Relaxed structures from a DFT study of HF adsorbed on Ru(0001), with a quarter layer of O in hcp hollows (2×2)

They can include metastable forms and reference structures, such as a clean host or a free molecule. Learned potentials proposed many of the starting structures, and made any amorphous part.

A slab (FHO4Ru64), relaxed in r2SCAN+rVV10 with the first 32 atoms held:
70
Lattice="10.788 0 0 -5.394 9.3427 0 0 0 24" pbc="T T F"
Ru 0 1.557 5
Ru 2.697 1.557 5
Ru 5.394 1.557 5
Ru 8.091 1.557 5
Ru -1.349 3.893 5
Ru 1.349 3.893 5
Ru 4.045 3.893 5
Ru 6.743 3.893 5
Ru -2.697 6.229 5
Ru 0 6.229 5
Ru 2.697 6.229 5
Ru 5.394 6.229 5
Ru -4.045 8.564 5
Ru -1.349 8.564 5
Ru 1.349 8.564 5
Ru 4.045 8.564 5
Ru 1.349 0.779 7.126
Ru 4.045 0.779 7.126
Ru 6.743 0.779 7.126
Ru 9.44 0.779 7.126
Ru 0 3.114 7.126
Ru 2.697 3.114 7.126
Ru 5.394 3.114 7.126
Ru 8.091 3.114 7.126
Ru -1.349 5.45 7.126
Ru 1.349 5.45 7.126
Ru 4.045 5.45 7.126
Ru 6.743 5.45 7.126
Ru -2.697 7.786 7.126
Ru 0 7.786 7.126
Ru 2.697 7.786 7.126
Ru 5.394 7.786 7.126
Ru 0.007 1.555 9.214
Ru 5.401 1.555 9.212
Ru -2.688 6.223 9.216
Ru 2.703 6.223 9.216
Ru 2.707 1.531 9.267
Ru 8.091 1.53 9.266
Ru -1.318 3.9 9.274
Ru 1.321 3.905 9.271
Ru 4.074 3.907 9.275
Ru 6.717 3.911 9.271
Ru 0.005 6.195 9.276
Ru 5.399 6.205 9.283
Ru -4.017 8.57 9.268
Ru -1.373 8.579 9.269
Ru 1.376 8.574 9.273
Ru 4.019 8.575 9.266
Ru 1.446 0.738 11.338
Ru 9.352 0.744 11.336
Ru 2.694 3.115 11.266
Ru 8.092 3.115 11.266
Ru -0.002 7.783 11.268
Ru 5.393 7.804 11.292
Ru 3.97 0.738 11.36
Ru 6.827 0.731 11.36
Ru 0 3.179 11.379
Ru 5.394 3.203 11.363
Ru -1.26 5.393 11.368
Ru 1.269 5.398 11.368
Ru 4.128 5.398 11.364
Ru 6.67 5.402 11.362
Ru -2.685 7.874 11.355
Ru 2.685 7.873 11.356
O 0.007 1.474 12.549
O 5.401 1.551 12.49
O -2.687 6.23 12.484
O 2.701 6.229 12.484
H 5.393 9.287 13.547
F 5.392 8.34 13.632

A slab (FHO4Ru64), relaxed in r2SCAN+rVV10 with the first 32 atoms held:
70
Lattice="10.788 0 0 -5.394 9.3427 0 0 0 24" pbc="T T F"
Ru 0 1.557 5
Ru 2.697 1.557 5
Ru 5.394 1.557 5
Ru 8.091 1.557 5
Ru -1.349 3.893 5
Ru 1.349 3.893 5
Ru 4.045 3.893 5
Ru 6.743 3.893 5
Ru -2.697 6.229 5
Ru 0 6.229 5
Ru 2.697 6.229 5
Ru 5.394 6.229 5
Ru -4.045 8.564 5
Ru -1.349 8.564 5
Ru 1.349 8.564 5
Ru 4.045 8.564 5
Ru 1.349 0.779 7.126
Ru 4.045 0.779 7.126
Ru 6.743 0.779 7.126
Ru 9.44 0.779 7.126
Ru 0 3.114 7.126
Ru 2.697 3.114 7.126
Ru 5.394 3.114 7.126
Ru 8.091 3.114 7.126
Ru -1.349 5.45 7.126
Ru 1.349 5.45 7.126
Ru 4.045 5.45 7.126
Ru 6.743 5.45 7.126
Ru -2.697 7.786 7.126
Ru 0 7.786 7.126
Ru 2.697 7.786 7.126
Ru 5.394 7.786 7.126
Ru 0.006 1.552 9.216
Ru 5.403 1.552 9.216
Ru -2.69 6.226 9.212
Ru 2.704 6.226 9.214
Ru 2.702 1.534 9.284
Ru 8.097 1.524 9.276
Ru -1.321 3.903 9.272
Ru 1.323 3.903 9.266
Ru 4.074 3.898 9.269
Ru 6.718 3.908 9.268
Ru 0 6.202 9.266
Ru 5.404 6.202 9.266
Ru -4.017 8.578 9.275
Ru -1.374 8.582 9.271
Ru 1.379 8.571 9.274
Ru 4.018 8.576 9.271
Ru 2.696 3.133 11.293
Ru 8.09 3.112 11.268
Ru 1.261 5.415 11.337
Ru 4.143 5.41 11.338
Ru 0.001 7.786 11.266
Ru 5.391 7.786 11.266
Ru 1.431 0.726 11.364
Ru 3.973 0.731 11.362
Ru 6.831 0.721 11.368
Ru 9.36 0.727 11.368
Ru -0.012 3.201 11.355
Ru 5.406 3.202 11.355
Ru -1.264 5.403 11.36
Ru 6.667 5.409 11.359
Ru -2.697 7.874 11.363
Ru 2.697 7.851 11.379
O 0.005 1.558 12.485
O 5.404 1.558 12.484
O 2.704 6.146 12.547
O -2.69 6.222 12.49
F 2.695 3.667 13.638
H 2.697 4.613 13.552

A slab (FHO4Ru64), relaxed in r2SCAN+rVV10 with the first 32 atoms held:
70
Lattice="10.788 0 0 -5.394 9.3427 0 0 0 24" pbc="T T F"
Ru 0 1.557 5
Ru 2.697 1.557 5
Ru 5.394 1.557 5
Ru 8.091 1.557 5
Ru -1.349 3.893 5
Ru 1.349 3.893 5
Ru 4.045 3.893 5
Ru 6.743 3.893 5
Ru -2.697 6.229 5
Ru 0 6.229 5
Ru 2.697 6.229 5
Ru 5.394 6.229 5
Ru -4.045 8.564 5
Ru -1.349 8.564 5
Ru 1.349 8.564 5
Ru 4.045 8.564 5
Ru 1.349 0.779 7.126
Ru 4.045 0.779 7.126
Ru 6.743 0.779 7.126
Ru 9.44 0.779 7.126
Ru 0 3.114 7.126
Ru 2.697 3.114 7.126
Ru 5.394 3.114 7.126
Ru 8.091 3.114 7.126
Ru -1.349 5.45 7.126
Ru 1.349 5.45 7.126
Ru 4.045 5.45 7.126
Ru 6.743 5.45 7.126
Ru -2.697 7.786 7.126
Ru 0 7.786 7.126
Ru 2.697 7.786 7.126
Ru 5.394 7.786 7.126
Ru 0.008 1.553 9.212
Ru 5.4 1.555 9.216
Ru -2.692 6.224 9.216
Ru 2.705 6.224 9.213
Ru 2.704 1.526 9.275
Ru 8.097 1.529 9.273
Ru -1.321 3.903 9.273
Ru 1.323 3.902 9.263
Ru 4.072 3.907 9.274
Ru 6.714 3.909 9.273
Ru 0.001 6.2 9.268
Ru 5.395 6.198 9.274
Ru -4.015 8.575 9.274
Ru -1.369 8.576 9.28
Ru 1.374 8.578 9.269
Ru 4.025 8.582 9.263
Ru 2.698 3.117 11.266
Ru 8.088 3.116 11.268
Ru 1.275 5.391 11.336
Ru 0.014 7.777 11.292
Ru 5.392 7.784 11.266
Ru 2.711 7.879 11.336
Ru 1.433 0.73 11.364
Ru 3.968 0.739 11.362
Ru 6.832 0.74 11.357
Ru 9.365 0.734 11.36
Ru 0.002 3.202 11.36
Ru 5.388 3.21 11.367
Ru -1.27 5.391 11.357
Ru 4.111 5.412 11.38
Ru 6.657 5.407 11.367
Ru -2.701 7.873 11.362
O 0.004 1.555 12.489
O 5.406 1.554 12.484
O -2.688 6.22 12.484
O 2.635 6.264 12.547
H 1.289 7.039 13.556
F 0.469 7.512 13.636

A slab (FHO4Ru64), relaxed in rev-vdW-DF2 with the first 32 atoms held:
70
Lattice="10.8452 0 0 -5.4226 9.3922 0 0 0 24.1272" pbc="T T F"
Ru 0 1.565 5.027
Ru 2.711 1.565 5.027
Ru 5.423 1.565 5.027
Ru 8.134 1.565 5.027
Ru -1.356 3.914 5.027
Ru 1.356 3.914 5.027
Ru 4.066 3.914 5.027
Ru 6.779 3.914 5.027
Ru -2.711 6.262 5.027
Ru 0 6.262 5.027
Ru 2.711 6.262 5.027
Ru 5.423 6.262 5.027
Ru -4.066 8.609 5.027
Ru -1.356 8.609 5.027
Ru 1.356 8.609 5.027
Ru 4.066 8.609 5.027
Ru 1.356 0.783 7.164
Ru 4.066 0.783 7.164
Ru 6.779 0.783 7.164
Ru 9.49 0.783 7.164
Ru 0 3.131 7.164
Ru 2.711 3.131 7.164
Ru 5.423 3.131 7.164
Ru 8.134 3.131 7.164
Ru -1.356 5.479 7.164
Ru 1.356 5.479 7.164
Ru 4.066 5.479 7.164
Ru 6.779 5.479 7.164
Ru -2.711 7.827 7.164
Ru 0 7.827 7.164
Ru 2.711 7.827 7.164
Ru 5.423 7.827 7.164
Ru 2.715 1.544 9.331
Ru 8.139 1.534 9.323
Ru 0.006 1.56 9.267
Ru 5.43 1.56 9.267
Ru -1.331 3.923 9.319
Ru 1.331 3.923 9.314
Ru 4.094 3.919 9.316
Ru 6.755 3.927 9.315
Ru -0.001 6.236 9.312
Ru 5.431 6.237 9.312
Ru -2.705 6.26 9.264
Ru 2.718 6.26 9.265
Ru -4.041 8.623 9.321
Ru -1.38 8.627 9.318
Ru 1.384 8.617 9.32
Ru 4.042 8.621 9.317
Ru 8.132 3.129 11.329
Ru 0.001 7.827 11.328
Ru 5.42 7.827 11.328
Ru 1.437 0.731 11.424
Ru 3.995 0.736 11.422
Ru 6.865 0.726 11.427
Ru 9.411 0.733 11.427
Ru 2.71 3.148 11.355
Ru -0.013 3.216 11.415
Ru 5.434 3.217 11.414
Ru -1.273 5.432 11.419
Ru 1.27 5.446 11.395
Ru 4.162 5.44 11.397
Ru 6.704 5.439 11.418
Ru -2.712 7.912 11.422
Ru 2.71 7.889 11.438
O 5.432 1.566 12.55
O 0.004 1.565 12.551
O 2.718 6.18 12.616
O -2.705 6.254 12.556
H 2.71 4.678 13.636
F 2.708 3.722 13.752

A slab (FHO4Ru64), relaxed in vdW-DF2 with the first 32 atoms held:
70
Lattice="11.1785 0 0 -5.5893 9.6809 0 0 0 24.8688" pbc="T T F"
Ru 0 1.613 5.181
Ru 2.795 1.613 5.181
Ru 5.589 1.613 5.181
Ru 8.384 1.613 5.181
Ru -1.398 4.034 5.181
Ru 1.398 4.034 5.181
Ru 4.191 4.034 5.181
Ru 6.987 4.034 5.181
Ru -2.795 6.455 5.181
Ru 0 6.455 5.181
Ru 2.795 6.455 5.181
Ru 5.589 6.455 5.181
Ru -4.191 8.874 5.181
Ru -1.398 8.874 5.181
Ru 1.398 8.874 5.181
Ru 4.191 8.874 5.181
Ru 1.398 0.807 7.384
Ru 4.191 0.807 7.384
Ru 6.987 0.807 7.384
Ru 9.782 0.807 7.384
Ru 0 3.227 7.384
Ru 2.795 3.227 7.384
Ru 5.589 3.227 7.384
Ru 8.384 3.227 7.384
Ru -1.398 5.647 7.384
Ru 1.398 5.647 7.384
Ru 4.191 5.647 7.384
Ru 6.987 5.647 7.384
Ru -2.795 8.068 7.384
Ru 0 8.068 7.384
Ru 2.795 8.068 7.384
Ru 5.589 8.068 7.384
Ru 0.005 1.609 9.544
Ru 5.596 1.609 9.544
Ru -2.789 6.453 9.54
Ru 2.8 6.452 9.543
Ru 2.798 1.587 9.623
Ru 8.388 1.577 9.613
Ru -1.367 4.046 9.609
Ru 1.368 4.046 9.603
Ru 4.223 4.042 9.607
Ru 6.958 4.05 9.604
Ru -0.001 6.423 9.603
Ru 5.598 6.424 9.603
Ru -4.16 8.891 9.611
Ru -1.427 8.895 9.607
Ru 1.431 8.884 9.61
Ru 4.16 8.889 9.606
Ru 2.793 3.242 11.692
Ru 8.382 3.226 11.669
Ru 0.001 8.068 11.668
Ru 5.585 8.068 11.668
Ru 1.493 0.748 11.781
Ru 7.087 0.742 11.783
Ru 9.689 0.748 11.782
Ru 4.106 0.753 11.778
Ru -0.011 3.33 11.772
Ru 5.598 3.331 11.772
Ru -1.301 5.593 11.776
Ru 1.297 5.605 11.752
Ru 4.302 5.6 11.754
Ru 6.899 5.6 11.774
Ru -2.796 8.17 11.778
Ru 2.793 8.152 11.794
O 0.002 1.613 12.892
O 5.601 1.614 12.891
O -2.788 6.448 12.899
O 2.801 6.387 12.951
H 2.795 4.925 14.165
F 2.792 3.985 14.334

A slab (FHO4Ru64), relaxed in RPBE with the first 32 atoms held:
70
Lattice="10.939 0 0 -5.4695 9.4735 0 0 0 24.336" pbc="T T F"
Ru 0 1.579 5.07
Ru 2.735 1.579 5.07
Ru 5.47 1.579 5.07
Ru 8.204 1.579 5.07
Ru -1.368 3.947 5.07
Ru 1.368 3.947 5.07
Ru 4.102 3.947 5.07
Ru 6.837 3.947 5.07
Ru -2.735 6.316 5.07
Ru 0 6.316 5.07
Ru 2.735 6.316 5.07
Ru 5.469 6.316 5.07
Ru -4.102 8.684 5.07
Ru -1.368 8.684 5.07
Ru 1.368 8.684 5.07
Ru 4.102 8.684 5.07
Ru 1.368 0.79 7.226
Ru 4.102 0.79 7.226
Ru 6.837 0.79 7.226
Ru 9.572 0.79 7.226
Ru 0 3.158 7.226
Ru 2.735 3.158 7.226
Ru 5.469 3.158 7.226
Ru 8.204 3.158 7.226
Ru -1.368 5.526 7.226
Ru 1.368 5.526 7.226
Ru 4.102 5.526 7.226
Ru 6.837 5.526 7.226
Ru -2.735 7.895 7.226
Ru 0 7.895 7.226
Ru 2.735 7.895 7.226
Ru 5.47 7.895 7.226
Ru 0.007 1.575 9.342
Ru 5.476 1.575 9.342
Ru -2.728 6.312 9.342
Ru 2.741 6.312 9.344
Ru 2.739 1.549 9.403
Ru 8.209 1.549 9.404
Ru -1.339 3.959 9.403
Ru 1.34 3.963 9.398
Ru 4.131 3.959 9.401
Ru 6.81 3.963 9.4
Ru 0.004 6.285 9.401
Ru 5.474 6.285 9.401
Ru -4.074 8.696 9.403
Ru -1.394 8.7 9.4
Ru 1.396 8.696 9.401
Ru 4.075 8.7 9.398
Ru 2.733 3.162 11.42
Ru 8.203 3.159 11.422
Ru 0.001 7.894 11.42
Ru 5.466 7.894 11.42
Ru 1.452 0.741 11.52
Ru 4.025 0.746 11.519
Ru 6.922 0.74 11.521
Ru 9.494 0.745 11.52
Ru 0 3.248 11.52
Ru 5.468 3.248 11.52
Ru -1.282 5.478 11.521
Ru 1.29 5.483 11.519
Ru 4.188 5.477 11.52
Ru 6.758 5.483 11.52
Ru -2.736 7.983 11.519
Ru 2.734 7.984 11.519
O 0.004 1.577 12.66
O 5.478 1.577 12.66
O -2.729 6.31 12.66
O 2.741 6.312 12.696
H 2.743 6.32 14.506
F 2.745 6.324 15.451
